Relaxed structures: R-3m Ba3V2O8(0001) on Fm-3m CaF2(111)

3 cells of Ba3V2O8(0001) on 7 of CaF2(111), with [10-10] along [2-31]; the film is strained by +1.9% and +1.9% in the plane and −1.0% along its normal. The learned potential PET-MAD placed the film on the substrate, for up to three pairs of terminations. DFT then relaxed up to 6 Å on each side of the interface, with the rest of the substrate held and the rest of the film rigid, and the same atoms of each slab alone.

The strained slab of R-3m Ba3V2O8(0001) alone (27 Ba, 72 O and 18 V atoms), relaxed in r2SCAN+rVV10:
117
Lattice="-1.9187 9.9698 0 -7.6747 -6.6465 0 0 0 33.6" pbc="T T F"
Ba -6.412 -4.581 7.205
Ba -4.494 0.958 7.205
Ba -2.575 6.497 7.205
O -8.251 -2.609 7.658
O -5.284 -1.616 7.662
O -2.495 -1.501 7.658
O -7.628 0.456 7.659
O -1.872 1.564 7.659
O -9.121 2.815 7.662
O -6.332 2.93 7.658
O -3.365 3.923 7.662
O -5.709 5.995 7.659
V -3.855 -2.364 8.238
V -7.693 2.067 8.238
V -1.937 3.174 8.238
O -6.414 -4.578 9.645
O -4.495 0.961 9.645
O -2.577 6.5 9.645
Ba -7.054 -1.256 9.726
Ba -1.299 -0.149 9.726
Ba -5.136 4.282 9.726
O -3.852 -2.365 9.941
O -7.69 2.066 9.941
O -1.934 3.174 9.941
V -6.414 -4.579 11.351
V -4.496 0.96 11.351
V -2.577 6.499 11.351
O -7.746 -5.5 11.908
O -6.547 -2.965 11.909
O -8.787 -0.84 11.907
O -5.827 0.039 11.908
O -3.031 0.268 11.907
O -4.628 2.574 11.909
O -6.869 4.699 11.907
O -3.909 5.577 11.908
O -2.709 8.113 11.909
Ba -3.856 -2.364 12.501
Ba -7.693 2.067 12.501
Ba -1.937 3.175 12.501
Ba -7.056 -1.255 14.076
Ba -1.3 -0.147 14.076
Ba -5.137 4.284 14.076
O -7.88 -3.892 14.666
O -5.086 -3.652 14.671
O -4.354 -0.654 14.668
O -8.923 0.779 14.671
O -5.962 1.646 14.666
O -3.167 1.887 14.671
O -8.191 3.777 14.668
O -2.435 4.885 14.668
O -4.043 7.185 14.666
V -6.414 -4.579 15.243
V -4.496 0.96 15.243
V -2.577 6.498 15.243
O -7.056 -1.254 16.659
O -1.3 -0.146 16.659
O -5.138 4.285 16.659
Ba -3.854 -2.364 16.8
Ba -7.692 2.067 16.8
Ba -1.936 3.174 16.8
O -6.417 -4.579 16.943
O -4.499 0.96 16.943
O -2.58 6.499 16.943
V -7.054 -1.255 18.359
V -1.298 -0.147 18.359
V -5.135 4.284 18.359
O -8.386 -2.177 18.934
O -5.589 -1.948 18.933
O -2.63 -1.069 18.934
O -7.186 0.358 18.934
O -1.43 1.466 18.934
O -9.427 2.484 18.933
O -6.467 3.362 18.934
O -3.671 3.591 18.933
O -5.268 5.897 18.934
Ba -6.414 -4.579 19.526
Ba -4.495 0.96 19.526
Ba -2.577 6.498 19.526
Ba -3.858 -2.363 21.102
Ba -7.695 2.068 21.102
Ba -1.939 3.176 21.102
O -7.644 -5.867 21.697
O -6.912 -2.87 21.694
O -8.52 -0.569 21.692
O -5.726 -0.328 21.697
O -2.764 0.539 21.692
O -4.993 2.669 21.694
O -6.601 4.97 21.692
O -3.807 5.21 21.697
O -3.075 8.208 21.694
V -7.054 -1.256 22.25
V -1.298 -0.148 22.25
V -5.135 4.283 22.25
O -3.842 -2.364 23.651
O -7.679 2.067 23.651
O -1.923 3.175 23.651
Ba -6.418 -4.58 23.888
Ba -4.499 0.959 23.888
Ba -2.58 6.498 23.888
O -7.052 -1.256 23.954
O -1.296 -0.148 23.954
O -5.133 4.283 23.954
V -3.853 -2.365 25.353
V -7.69 2.066 25.353
V -1.934 3.174 25.353
O -5.217 -3.228 25.921
O -3.922 -0.753 25.919
O -9.055 1.203 25.921
O -6.263 1.322 25.932
O -3.299 2.311 25.921
O -0.507 2.43 25.932
O -7.759 3.678 25.919
O -2.003 4.786 25.919
O -4.345 6.861 25.932
Ba -7.053 -1.261 26.399
Ba -1.297 -0.154 26.399
Ba -5.134 4.277 26.399
